Relaxed structures from a DFT study of Sn on Si's site at the Si core of the basal 90° Shockley partial in SiC (P63mc)

They can include metastable forms and reference structures, such as a clean host or a free molecule. Learned potentials proposed many of the starting structures, and made any amorphous part.

The defect in the dipole's cell (C448Si447Sn, charge -2), relaxed in r2SCAN:
896
Lattice="19.5527 -20.1928 -1.5565 17.7566 20.1928 1.5522 0 0 12.3107" pbc="T T T"
Si 8.973 -2.384 -0.185
C 8.888 -5.503 -0.063
C 26.431 -2.767 -0.067
C 17.586 -17.964 -0.015
Si 19.376 -17.34 -0.007
C 19.461 -15.448 -0.011
Si 15.952 -14.79 -0.01
Si 21.248 -14.828 -0.013
C 15.979 -12.9 -0.011
C 21.291 -12.923 -0.013
Si 14.213 -12.273 -0.011
Si 19.519 -12.291 -0.012
Si 24.857 -12.312 -0.019
C 14.206 -10.399 -0.012
C 19.52 -10.397 -0.011
C 24.865 -10.4 -0.015
Si 12.431 -9.789 -0.014
Si 17.743 -9.767 -0.011
Si 23.08 -9.763 -0.013
Si 28.431 -9.761 -0.016
C 12.409 -7.915 -0.019
C 17.715 -7.874 -0.011
C 23.065 -7.855 -0.011
C 28.44 -7.832 -0.01
Si 8.882 -7.352 -0.035
Si 14.169 -7.282 -0.012
Si 19.484 -7.244 -0.01
Si 24.844 -7.213 -0.011
Si 30.236 -7.212 -0.021
C 14.126 -5.405 -0.009
C 19.427 -5.354 -0.008
C 24.803 -5.313 -0.008
C 30.268 -5.303 -0.029
Si 10.642 -4.886 -0.019
Si 5.408 -4.81 -0.022
Si 15.87 -4.748 -0.007
Si 21.191 -4.71 -0.01
Si 26.585 -4.656 -0.004
Si 32.09 -4.69 -0.017
C 10.651 -3.055 -0.009
C 5.491 -2.926 -0.019
C 15.769 -2.857 0.001
C 21.074 -2.815 -0.013
C 32.203 -2.786 -0.032
Si 13.986 -2.252 0.003
Si 3.79 -2.235 0.01
Si 19.257 -2.199 -0.006
Si 24.594 -2.135 -0.017
Si 30.428 -2.108 -0.041
C 13.78 -0.365 0.027
C 19.049 -0.313 -0.002
C 36.018 -0.305 -0.007
C 4.054 -0.345 0.071
Si 5.931 0.248 0.124
Si 11.986 0.231 0.071
Si 27.182 0.586 0.361
Si 9.401 0.208 1.201
C 8.071 -3.027 1.362
Si 25.083 0.515 1.404
C 8.965 2.097 1.413
C 20.236 -17.98 1.533
C 22.124 -15.467 1.529
C 16.814 -15.429 1.527
Si 23.924 -14.851 1.523
Si 18.592 -14.812 1.527
C 13.332 -12.876 1.529
C 18.631 -12.913 1.528
C 23.96 -12.939 1.522
Si 16.864 -12.282 1.527
Si 22.183 -12.3 1.526
C 11.55 -10.408 1.526
C 16.861 -10.397 1.527
C 22.189 -10.398 1.527
C 27.539 -10.41 1.522
Si 9.774 -9.806 1.524
Si 15.086 -9.776 1.527
Si 20.407 -9.765 1.528
Si 25.759 -9.757 1.525
C 9.763 -7.942 1.511
C 15.059 -7.893 1.526
C 20.383 -7.865 1.529
C 25.758 -7.834 1.528
Si 11.528 -7.324 1.525
Si 16.821 -7.257 1.529
Si 22.159 -7.233 1.529
Si 27.546 -7.18 1.533
C 6.256 -5.456 1.515
C 11.507 -5.463 1.529
C 16.766 -5.372 1.532
C 22.106 -5.338 1.53
C 27.549 -5.244 1.544
Si 8.028 -4.875 1.457
Si 13.239 -4.786 1.529
Si 18.52 -4.728 1.531
Si 23.88 -4.689 1.532
Si 29.418 -4.668 1.53
C 2.891 -2.872 1.541
C 13.165 -2.896 1.541
C 18.405 -2.834 1.534
C 23.759 -2.792 1.534
C 29.638 -2.8 1.527
Si 6.372 -2.355 1.526
Si 11.394 -2.308 1.526
Si 16.605 -2.216 1.541
Si 21.925 -2.18 1.532
Si 33.137 -2.172 1.526
C 1.346 -0.317 1.55
C 21.685 -0.295 1.531
C 33.374 -0.281 1.502
Si 19.888 0.327 1.541
Si 35.17 0.339 1.522
Si 29.979 0.442 1.526
C 19.72 2.22 1.542
Si 5.179 2.796 1.541
Si 10.747 2.759 1.517
Si 16.149 2.821 1.546
Si 21.466 2.862 1.541
Si 31.876 2.91 1.541
C 5.252 4.698 1.536
C 10.688 4.661 1.53
C 16.066 4.712 1.543
C 21.396 4.749 1.546
C 31.934 4.793 1.544
Si 7.057 5.308 1.51
Si 12.467 5.316 1.538
Si 17.837 5.354 1.543
Si 28.43 5.462 1.549
C 7.083 7.23 1.526
C 12.446 7.227 1.541
C 17.799 7.25 1.543
C 23.119 7.282 1.548
C 28.429 7.327 1.544
Si 10.655 7.854 1.537
Si 16.013 7.869 1.543
Si 21.343 7.886 1.545
Si 26.653 7.917 1.549
C 10.658 9.772 1.541
C 16.008 9.763 1.543
C 21.329 9.764 1.542
C 26.644 9.778 1.539
Si 14.229 10.401 1.543
Si 19.558 10.396 1.543
Si 24.868 10.383 1.54
C 14.253 12.307 1.545
C 19.573 12.286 1.544
C 24.865 12.251 1.535
Si 16.041 12.929 1.545
Si 21.347 12.899 1.542
C 16.099 14.822 1.547
C 21.39 14.78 1.542
Si 17.894 15.45 1.548
Si 16.265 17.996 1.55
Sn 27.625 -2.089 1.591
C 11.152 -0.42 1.592
C 16.387 -0.331 1.559
Si 3.153 0.306 1.569
Si 14.566 0.285 1.583
C 3.356 2.193 1.55
C 14.377 2.178 1.55
C 30.107 2.323 1.557
C 24.914 2.376 1.554
Si 26.665 3.001 1.609
C 26.665 4.856 1.576
Si 23.148 5.402 1.552
C 18.011 17.343 1.554
C 28.215 -0.053 1.738
C 6.744 -0.522 1.759
C 8.276 -0.526 2.473
Si 8.807 -2.354 2.905
Si 8.882 -7.339 3.045
C 8.877 -5.479 3.02
Si 10.616 -4.83 3.049
C 24.397 -0.246 3.008
C 30.838 -0.239 3.021
Si 7.94 2.723 2.972
C 7.956 4.644 3.026
C 17.581 -17.964 3.066
Si 19.37 -17.343 3.067
C 19.458 -15.448 3.068
Si 15.957 -14.784 3.067
Si 21.247 -14.824 3.068
C 15.983 -12.896 3.068
C 21.289 -12.921 3.065
Si 14.215 -12.277 3.069
Si 19.518 -12.291 3.067
Si 24.858 -12.314 3.058
C 14.208 -10.403 3.067
C 19.52 -10.397 3.067
C 24.866 -10.4 3.063
Si 12.433 -9.794 3.065
Si 17.742 -9.768 3.067
Si 23.08 -9.763 3.066
Si 28.431 -9.76 3.062
C 12.416 -7.926 3.059
C 17.714 -7.875 3.068
C 23.065 -7.855 3.067
C 28.441 -7.831 3.071
Si 14.171 -7.283 3.063
Si 19.483 -7.245 3.068
Si 24.845 -7.213 3.069
Si 30.236 -7.212 3.076
C 14.129 -5.406 3.064
C 19.426 -5.355 3.071
C 24.806 -5.313 3.072
C 30.27 -5.302 3.088
Si 5.409 -4.817 3.064
Si 15.87 -4.746 3.07
Si 21.189 -4.712 3.07
Si 26.588 -4.653 3.103
Si 32.096 -4.698 3.076
C 5.497 -2.941 3.072
C 10.574 -2.936 3.056
C 15.766 -2.854 3.078
C 21.067 -2.819 3.072
C 32.22 -2.804 3.09
Si 3.786 -2.245 3.08
Si 13.977 -2.247 3.085
Si 19.255 -2.2 3.074
Si 24.627 -2.137 3.073
Si 30.464 -2.109 3.077
C 3.974 -0.351 3.11
C 13.696 -0.365 3.14
C 19.039 -0.315 3.073
C 36.006 -0.302 3.075
Si 5.763 0.245 3.144
Si 0.508 0.325 3.095
Si 17.241 0.311 3.086
Si 22.546 0.356 3.052
Si 32.58 0.368 3.054
C 6.067 2.133 3.067
C 11.658 2.12 3.086
C 17.065 2.205 3.082
C 22.35 2.245 3.082
C 32.721 2.262 3.076
Si 2.487 2.828 3.091
Si 13.447 2.782 3.089
Si 18.821 2.842 3.079
Si 24.071 2.926 3.102
Si 34.497 2.875 3.078
Si 29.289 3.013 3.095
C 13.376 4.681 3.08
C 18.74 4.73 3.081
C 24.031 4.8 3.101
C 29.307 4.864 3.084
Si 9.758 5.277 3.064
Si 15.156 5.335 3.082
Si 20.5 5.372 3.083
Si 25.783 5.448 3.109
Si 31.081 5.443 3.083
C 9.762 7.208 3.075
C 15.123 7.238 3.082
C 20.464 7.262 3.083
C 25.77 7.315 3.092
Si 7.98 7.862 3.069
Si 13.334 7.859 3.082
Si 18.683 7.877 3.082
Si 23.995 7.904 3.086
Si 29.315 7.921 3.083
C 13.333 9.766 3.082
C 18.673 9.764 3.082
C 23.983 9.77 3.08
Si 11.553 10.418 3.081
Si 16.899 10.399 3.082
Si 22.211 10.39 3.081
C 11.57 12.339 3.084
C 16.92 12.296 3.084
C 22.217 12.27 3.08
Si 18.7 12.918 3.083
Si 23.99 12.869 3.073
Si 13.367 12.95 3.083
C 13.416 14.85 3.084
C 18.755 14.806 3.086
Si 20.54 15.429 3.084
Si 15.227 15.467 3.086
C 15.342 17.363 3.088
Si 18.915 17.982 3.094
C 26.438 -2.761 3.225
Si 11.817 0.221 3.187
C 27.531 2.412 3.164
Si 27.896 0.611 3.463
Si 8.335 0.217 4.295
C 8.057 -3.006 4.495
Si 29.983 0.548 4.478
C 8.794 2.082 4.503
C 20.234 -17.977 4.607
Si 22.041 -17.357 4.612
C 22.124 -15.463 4.604
C 16.81 -15.434 4.607
Si 23.921 -14.853 4.597
Si 18.591 -14.811 4.608
C 13.327 -12.888 4.608
C 18.63 -12.913 4.606
C 23.96 -12.939 4.598
Si 16.863 -12.282 4.608
Si 22.183 -12.299 4.603
C 11.551 -10.409 4.604
C 16.86 -10.397 4.607
C 22.19 -10.397 4.606
C 27.539 -10.41 4.599
Si 9.775 -9.807 4.599
Si 15.085 -9.775 4.605
Si 20.408 -9.765 4.606
Si 25.759 -9.756 4.603
C 9.764 -7.944 4.584
C 15.058 -7.89 4.604
C 20.385 -7.863 4.607
C 25.757 -7.835 4.607
Si 11.527 -7.322 4.589
Si 16.82 -7.257 4.606
Si 22.162 -7.228 4.607
Si 27.544 -7.188 4.615
C 6.257 -5.462 4.597
C 11.505 -5.458 4.582
C 16.765 -5.372 4.609
C 22.11 -5.332 4.61
C 27.534 -5.261 4.631
Si 8.02 -4.866 4.556
Si 13.245 -4.797 4.603
Si 18.52 -4.727 4.61
Si 23.885 -4.677 4.611
Si 29.338 -4.611 4.605
C 2.894 -2.867 4.621
C 13.179 -2.918 4.613
C 18.403 -2.835 4.613
C 23.763 -2.774 4.618
C 29.336 -2.636 4.594
Si 11.413 -2.362 4.626
Si 6.376 -2.295 4.608
Si 16.606 -2.216 4.617
Si 21.925 -2.177 4.612
Si 33.147 -2.172 4.615
C 1.363 -0.318 4.641
C 16.399 -0.331 4.624
C 21.682 -0.295 4.583
C 33.372 -0.281 4.61
Si 14.591 0.288 4.64
Si 19.884 0.326 4.603
Si 35.169 0.342 4.62
Si 25.115 0.388 4.6
C 3.369 2.189 4.634
C 14.393 2.181 4.623
C 19.715 2.22 4.617
C 24.957 2.288 4.634
C 30.152 2.4 4.623
Si 10.677 2.686 4.597
Si 5.2 2.784 4.631
Si 16.156 2.824 4.621
Si 21.459 2.863 4.618
Si 31.903 2.942 4.62
C 10.655 4.62 4.61
C 5.259 4.688 4.615
C 16.071 4.714 4.62
C 21.392 4.75 4.622
C 31.947 4.814 4.619
Si 7.063 5.293 4.587
Si 12.45 5.296 4.617
Si 17.839 5.356 4.62
Si 23.141 5.414 4.628
Si 28.43 5.453 4.634
C 7.085 7.222 4.605
C 12.438 7.215 4.618
C 17.8 7.251 4.621
C 23.115 7.29 4.625
C 28.429 7.321 4.625
Si 10.654 7.854 4.615
Si 16.014 7.87 4.62
Si 21.34 7.889 4.622
Si 26.654 7.916 4.628
C 10.658 9.772 4.618
C 16.008 9.764 4.621
C 21.328 9.766 4.62
C 26.644 9.776 4.616
Si 14.229 10.404 4.62
Si 19.557 10.396 4.621
Si 24.869 10.385 4.617
C 14.252 12.31 4.622
C 19.572 12.285 4.621
C 24.866 12.255 4.612
Si 16.041 12.931 4.623
Si 21.346 12.898 4.619
C 16.099 14.823 4.625
C 21.389 14.778 4.621
Si 17.894 15.452 4.626
C 18.01 17.348 4.632
Si 16.261 17.997 4.63
Si 27.354 -2.067 4.702
C 6.591 -0.401 4.687
Si 3.179 0.301 4.665
Si 26.667 2.988 4.683
C 26.661 4.847 4.655
C 11.022 -0.534 4.836
C 26.894 -0.225 4.79
C 9.48 -0.553 5.513
Si 8.973 -2.384 5.97
C 17.583 -17.965 6.141
Si 19.375 -17.341 6.149
C 19.46 -15.448 6.145
Si 15.946 -14.796 6.145
Si 21.247 -14.828 6.143
C 15.976 -12.904 6.144
C 21.29 -12.923 6.144
Si 14.212 -12.276 6.145
Si 19.518 -12.291 6.144
Si 24.857 -12.312 6.136
C 14.205 -10.401 6.143
C 19.52 -10.397 6.145
C 24.865 -10.4 6.141
Si 12.431 -9.79 6.142
Si 17.743 -9.768 6.145
Si 23.083 -9.758 6.143
Si 28.433 -9.764 6.14
C 12.409 -7.916 6.136
C 17.715 -7.874 6.145
C 23.072 -7.847 6.145
C 28.442 -7.838 6.147
Si 8.882 -7.352 6.12
Si 14.168 -7.282 6.143
Si 19.484 -7.243 6.146
Si 24.854 -7.2 6.145
Si 30.234 -7.207 6.138
C 8.888 -5.503 6.092
C 14.126 -5.405 6.146
C 19.426 -5.354 6.148
C 30.261 -5.291 6.133
Si 10.642 -4.886 6.136
Si 5.409 -4.81 6.133
Si 15.869 -4.748 6.149
Si 21.189 -4.709 6.148
Si 32.082 -4.689 6.143
C 10.651 -3.055 6.146
C 5.492 -2.926 6.136
C 21.065 -2.814 6.15
C 32.167 -2.784 6.137
Si 30.374 -2.107 6.122
C 24.228 -0.261 6.104
C 30.648 -0.215 6.082
Si 22.484 0.349 6.13
Si 32.506 0.374 6.128
C 11.684 2.123 6.142
Si 7.947 2.721 6.09
C 7.959 4.645 6.126
Si 9.759 5.283 6.145
Si 7.981 7.862 6.146
C 24.823 -5.287 6.152
Si 26.615 -4.62 6.187
C 15.768 -2.857 6.156
Si 13.985 -2.252 6.158
Si 3.791 -2.235 6.165
Si 19.253 -2.199 6.153
Si 24.627 -2.117 6.171
C 13.78 -0.365 6.183
C 4.055 -0.346 6.226
C 19.047 -0.313 6.154
C 36.019 -0.306 6.151
Si 11.986 0.231 6.226
Si 0.502 0.326 6.166
Si 17.235 0.31 6.167
C 6.1 2.141 6.183
C 17.062 2.204 6.163
C 22.341 2.246 6.153
C 32.704 2.257 6.156
C 27.516 2.359 6.228
Si 13.46 2.795 6.153
Si 18.82 2.84 6.16
Si 24.063 2.933 6.155
Si 34.486 2.865 6.157
Si 29.275 2.952 6.177
C 13.382 4.689 6.155
C 18.739 4.728 6.16
C 24.028 4.804 6.16
C 29.295 4.825 6.169
Si 15.159 5.337 6.157
Si 20.5 5.371 6.161
Si 25.783 5.448 6.185
Si 31.069 5.423 6.16
C 9.763 7.21 6.152
C 15.125 7.239 6.158
C 20.463 7.261 6.161
C 25.769 7.314 6.17
Si 13.335 7.858 6.156
Si 18.683 7.877 6.16
Si 23.994 7.904 6.164
Si 29.315 7.92 6.161
C 13.335 9.763 6.158
C 18.672 9.764 6.16
C 23.983 9.771 6.157
Si 11.555 10.412 6.159
Si 16.898 10.398 6.16
Si 22.211 10.39 6.158
C 11.576 12.327 6.163
C 16.92 12.296 6.161
C 22.217 12.269 6.157
Si 13.37 12.947 6.164
Si 18.7 12.918 6.161
Si 23.991 12.866 6.152
C 13.423 14.844 6.169
C 18.756 14.807 6.163
Si 20.54 15.431 6.163
Si 15.23 15.466 6.167
C 15.349 17.362 6.173
Si 18.917 17.982 6.175
C 26.557 -2.684 6.265
Si 5.931 0.248 6.279
Si 27.17 0.541 6.524
Si 9.401 0.208 7.356
C 8.072 -3.027 7.518
Si 8.028 -4.875 7.612
Si 25.079 0.531 7.559
C 8.965 2.097 7.568
C 20.236 -17.981 7.687
C 22.124 -15.467 7.684
C 16.811 -15.431 7.682
Si 23.924 -14.851 7.678
Si 18.59 -14.813 7.682
C 13.33 -12.881 7.684
C 18.63 -12.914 7.683
C 23.96 -12.939 7.677
Si 16.863 -12.284 7.682
Si 22.184 -12.298 7.681
C 11.55 -10.408 7.681
C 16.86 -10.398 7.682
C 22.191 -10.395 7.682
C 27.539 -10.412 7.677
Si 9.774 -9.806 7.679
Si 15.085 -9.777 7.682
Si 20.408 -9.764 7.683
Si 25.759 -9.757 7.68
C 9.763 -7.942 7.666
C 15.059 -7.893 7.681
C 20.386 -7.863 7.684
C 25.759 -7.834 7.684
Si 11.528 -7.324 7.681
Si 16.82 -7.257 7.684
Si 22.162 -7.228 7.684
Si 27.548 -7.191 7.688
C 6.256 -5.456 7.67
C 11.506 -5.463 7.684
C 16.765 -5.372 7.687
C 22.11 -5.333 7.686
C 27.554 -5.272 7.7
Si 13.239 -4.785 7.685
Si 18.518 -4.728 7.687
Si 23.885 -4.677 7.688
Si 29.383 -4.657 7.686
C 2.893 -2.872 7.696
C 13.165 -2.895 7.697
C 18.4 -2.835 7.69
C 23.761 -2.784 7.69
C 29.452 -2.76 7.686
Si 6.372 -2.355 7.681
Si 11.394 -2.308 7.681
Si 16.602 -2.216 7.697
Si 21.925 -2.177 7.688
Si 33.121 -2.173 7.682
C 11.152 -0.42 7.747
C 1.348 -0.317 7.705
C 16.385 -0.331 7.714
C 21.686 -0.293 7.687
C 33.368 -0.284 7.657
Si 3.153 0.306 7.724
Si 14.565 0.285 7.739
Si 19.888 0.327 7.696
Si 35.167 0.338 7.678
Si 29.932 0.398 7.682
C 3.356 2.193 7.706
C 14.377 2.178 7.705
C 19.719 2.221 7.698
C 30.086 2.291 7.714
C 24.909 2.385 7.707
Si 5.18 2.796 7.696
Si 10.747 2.759 7.672
Si 16.148 2.821 7.701
Si 21.465 2.863 7.696
Si 31.862 2.893 7.697
C 5.252 4.698 7.692
C 10.688 4.661 7.685
C 16.066 4.712 7.698
C 21.395 4.749 7.701
C 26.665 4.849 7.73
C 31.926 4.781 7.699
Si 7.057 5.308 7.665
Si 12.468 5.315 7.694
Si 17.837 5.354 7.699
Si 23.147 5.403 7.707
Si 28.429 5.458 7.704
C 7.083 7.229 7.681
C 12.446 7.226 7.696
C 17.799 7.25 7.699
C 23.118 7.283 7.703
C 28.428 7.324 7.699
Si 10.656 7.852 7.693
Si 16.013 7.869 7.698
Si 21.342 7.886 7.7
Si 26.653 7.918 7.704
C 10.659 9.77 7.697
C 16.008 9.763 7.699
C 21.329 9.764 7.698
C 26.644 9.779 7.694
Si 14.229 10.401 7.699
Si 19.558 10.395 7.698
Si 24.868 10.383 7.695
C 14.253 12.306 7.701
C 19.573 12.286 7.699
C 24.865 12.251 7.69
Si 16.041 12.929 7.701
Si 21.347 12.899 7.697
C 16.1 14.821 7.704
C 21.391 14.779 7.698
Si 17.894 15.449 7.704
C 18.012 17.343 7.711
Si 16.265 17.996 7.709
Si 27.655 -2.089 7.759
Si 26.664 2.992 7.76
C 6.745 -0.522 7.914
C 28.157 -0.236 7.891
C 8.276 -0.526 8.628
Si 8.807 -2.354 9.061
Si 7.94 2.723 9.127
C 17.581 -17.964 9.22
Si 19.37 -17.343 9.221
C 19.458 -15.448 9.222
Si 15.956 -14.785 9.222
Si 21.247 -14.824 9.222
C 15.983 -12.897 9.223
C 21.289 -12.921 9.219
Si 14.214 -12.277 9.224
Si 19.517 -12.29 9.221
Si 24.858 -12.314 9.213
C 14.207 -10.403 9.222
C 19.52 -10.396 9.221
C 24.866 -10.401 9.218
Si 12.433 -9.795 9.22
Si 17.742 -9.768 9.222
Si 23.083 -9.759 9.221
Si 28.433 -9.764 9.217
C 12.415 -7.926 9.215
C 17.714 -7.875 9.222
C 23.071 -7.848 9.222
C 28.443 -7.839 9.225
Si 8.882 -7.339 9.2
Si 14.17 -7.283 9.218
Si 19.483 -7.244 9.223
Si 24.854 -7.202 9.223
Si 30.234 -7.208 9.228
C 8.877 -5.479 9.175
C 14.128 -5.406 9.22
C 19.425 -5.355 9.225
C 24.824 -5.291 9.223
C 30.263 -5.292 9.237
Si 5.409 -4.817 9.22
Si 10.616 -4.83 9.204
Si 15.869 -4.746 9.226
Si 21.188 -4.71 9.223
Si 32.088 -4.698 9.228
Si 26.617 -4.624 9.224
C 5.497 -2.941 9.228
C 10.574 -2.936 9.211
C 15.765 -2.854 9.234
C 21.061 -2.819 9.221
C 32.186 -2.804 9.232
C 26.564 -2.689 9.209
Si 3.787 -2.246 9.235
Si 13.976 -2.247 9.241
Si 19.251 -2.2 9.227
Si 24.669 -2.123 9.194
Si 30.412 -2.112 9.226
C 19.038 -0.315 9.228
C 36.007 -0.303 9.228
C 24.406 -0.238 9.158
C 30.824 -0.25 9.171
Si 0.509 0.325 9.249
Si 17.24 0.311 9.241
Si 22.55 0.358 9.206
Si 32.569 0.363 9.205
C 6.068 2.133 9.223
C 11.658 2.12 9.241
C 17.065 2.205 9.238
C 22.35 2.246 9.237
C 32.714 2.256 9.231
Si 2.487 2.828 9.246
Si 13.447 2.782 9.245
Si 18.821 2.843 9.235
Si 34.492 2.872 9.233
Si 29.28 2.998 9.248
C 7.956 4.643 9.182
C 13.376 4.681 9.236
C 18.74 4.73 9.237
C 29.303 4.853 9.238
Si 9.758 5.277 9.22
Si 15.156 5.335 9.238
Si 20.5 5.372 9.239
Si 31.076 5.436 9.238
C 9.762 7.207 9.23
C 15.124 7.238 9.237
C 20.464 7.262 9.239
C 25.77 7.315 9.246
Si 7.98 7.861 9.225
Si 13.334 7.859 9.237
Si 18.684 7.877 9.237
Si 23.995 7.904 9.242
Si 29.315 7.92 9.238
C 13.333 9.765 9.238
C 18.673 9.764 9.237
C 23.983 9.77 9.235
Si 11.553 10.417 9.236
Si 16.899 10.398 9.237
Si 22.211 10.39 9.236
C 11.57 12.34 9.239
C 16.921 12.295 9.239
C 22.217 12.27 9.235
Si 18.701 12.918 9.239
Si 23.99 12.869 9.228
Si 13.367 12.95 9.238
C 13.414 14.849 9.239
C 18.756 14.805 9.241
Si 20.54 15.428 9.239
Si 15.224 15.466 9.241
C 15.333 17.363 9.243
Si 18.917 17.982 9.249
C 3.974 -0.351 9.265
C 13.695 -0.365 9.295
Si 5.763 0.245 9.3
Si 11.817 0.221 9.342
C 27.526 2.379 9.305
Si 24.069 2.929 9.257
C 24.03 4.802 9.256
Si 25.783 5.448 9.261
Si 27.883 0.565 9.601
Si 8.335 0.217 10.451
Si 29.977 0.541 10.63
C 9.764 -7.944 10.739
Si 11.527 -7.322 10.745
C 11.504 -5.458 10.737
Si 8.02 -4.866 10.711
C 8.057 -3.006 10.651
C 23.767 -2.775 10.735
Si 21.927 -2.177 10.749
C 21.684 -0.295 10.735
C 8.794 2.082 10.658
Si 7.063 5.293 10.742
C 20.234 -17.977 10.761
Si 22.041 -17.357 10.767
C 22.124 -15.463 10.758
C 16.812 -15.433 10.761
Si 23.921 -14.854 10.752
Si 18.593 -14.81 10.763
C 13.328 -12.885 10.763
C 18.63 -12.912 10.761
C 23.96 -12.939 10.753
Si 16.864 -12.281 10.762
Si 22.183 -12.299 10.757
C 11.551 -10.408 10.759
C 16.86 -10.396 10.761
C 22.19 -10.398 10.759
C 27.539 -10.41 10.754
Si 9.774 -9.808 10.754
Si 15.086 -9.774 10.76
Si 20.408 -9.765 10.76
Si 25.759 -9.757 10.757
C 15.058 -7.89 10.759
C 20.385 -7.863 10.761
C 25.757 -7.836 10.761
Si 16.82 -7.257 10.761
Si 22.162 -7.229 10.761
Si 27.544 -7.189 10.761
C 6.257 -5.462 10.752
C 16.765 -5.372 10.764
C 22.11 -5.332 10.761
C 27.533 -5.264 10.768
Si 13.245 -4.797 10.759
Si 18.52 -4.727 10.765
Si 23.885 -4.678 10.756
Si 29.339 -4.613 10.765
C 2.894 -2.868 10.775
C 13.179 -2.918 10.769
C 18.403 -2.835 10.768
C 29.338 -2.638 10.768
Si 11.413 -2.362 10.781
Si 6.376 -2.295 10.763
Si 16.606 -2.217 10.772
Si 33.148 -2.172 10.755
Si 27.354 -2.071 10.791
C 6.591 -0.402 10.843
C 1.363 -0.319 10.796
C 16.4 -0.331 10.779
C 33.372 -0.281 10.758
Si 3.179 0.301 10.82
Si 14.591 0.288 10.796
Si 19.885 0.326 10.757
Si 35.169 0.341 10.771
Si 25.117 0.387 10.757
C 3.369 2.189 10.789
C 14.393 2.181 10.778
C 19.715 2.22 10.772
C 24.955 2.287 10.788
C 30.145 2.394 10.776
Si 10.677 2.685 10.752
Si 5.2 2.784 10.786
Si 16.156 2.824 10.777
Si 21.46 2.863 10.774
Si 31.899 2.939 10.774
Si 26.666 2.986 10.825
C 10.655 4.62 10.766
C 5.259 4.688 10.771
C 16.071 4.714 10.775
C 21.393 4.75 10.777
C 26.662 4.845 10.801
C 31.945 4.812 10.775
Si 12.45 5.295 10.772
Si 17.839 5.356 10.776
Si 23.142 5.413 10.784
Si 28.43 5.452 10.786
C 7.085 7.221 10.76
C 12.438 7.215 10.773
C 17.8 7.251 10.776
C 23.116 7.289 10.78
C 28.429 7.32 10.779
Si 10.654 7.852 10.77
Si 16.014 7.869 10.775
Si 21.34 7.889 10.778
Si 26.654 7.915 10.782
C 10.659 9.77 10.773
C 16.008 9.764 10.776
C 21.328 9.766 10.775
C 26.644 9.776 10.771
Si 14.23 10.403 10.775
Si 19.557 10.395 10.776
Si 24.869 10.385 10.773
C 14.253 12.309 10.776
C 19.572 12.285 10.777
C 24.866 12.255 10.767
Si 16.041 12.93 10.777
Si 21.346 12.898 10.775
C 16.099 14.822 10.778
C 21.39 14.777 10.776
Si 17.894 15.452 10.78
C 18.011 17.347 10.785
Si 16.262 17.997 10.781
C 11.022 -0.534 10.991
C 26.896 -0.229 10.957
C 9.48 -0.553 11.668
C 30.664 -0.21 12.235
Si 7.947 2.721 12.246
C 24.228 -0.269 12.256
Si 0.502 0.326 12.32
Si 17.236 0.31 12.322
Si 22.485 0.347 12.284
Si 32.515 0.377 12.279
C 6.1 2.141 12.338
C 11.684 2.123 12.297
C 17.063 2.203 12.318
C 22.342 2.244 12.309
C 32.708 2.26 12.31
Si 13.46 2.795 12.309
Si 18.821 2.839 12.315
Si 24.066 2.929 12.312
Si 34.489 2.867 12.31
Si 29.278 2.962 12.331
C 7.959 4.645 12.281
C 13.382 4.689 12.311
C 18.74 4.728 12.315
C 24.029 4.801 12.316
C 29.298 4.832 12.323
Si 9.759 5.283 12.3
Si 15.159 5.337 12.312
Si 20.5 5.371 12.317
Si 25.785 5.445 12.337
Si 31.071 5.427 12.315
C 9.763 7.21 12.307
C 15.125 7.239 12.314
C 20.464 7.261 12.317
C 25.77 7.313 12.323
Si 7.981 7.862 12.302
Si 13.335 7.858 12.311
Si 18.684 7.877 12.316
Si 23.995 7.903 12.319
Si 29.315 7.921 12.315
C 13.335 9.763 12.313
C 18.673 9.764 12.315
C 23.984 9.77 12.312
Si 11.555 10.411 12.312
Si 16.898 10.398 12.315
Si 22.211 10.39 12.314
C 11.576 12.327 12.314
C 16.92 12.296 12.316
C 22.217 12.269 12.313
Si 13.37 12.946 12.317
Si 18.7 12.918 12.316
Si 23.991 12.866 12.308
C 13.423 14.843 12.318
C 18.756 14.807 12.318
Si 20.54 15.43 12.318
Si 15.23 15.465 12.318
C 15.35 17.361 12.318
Si 18.917 17.982 12.329
C 27.512 2.39 12.374
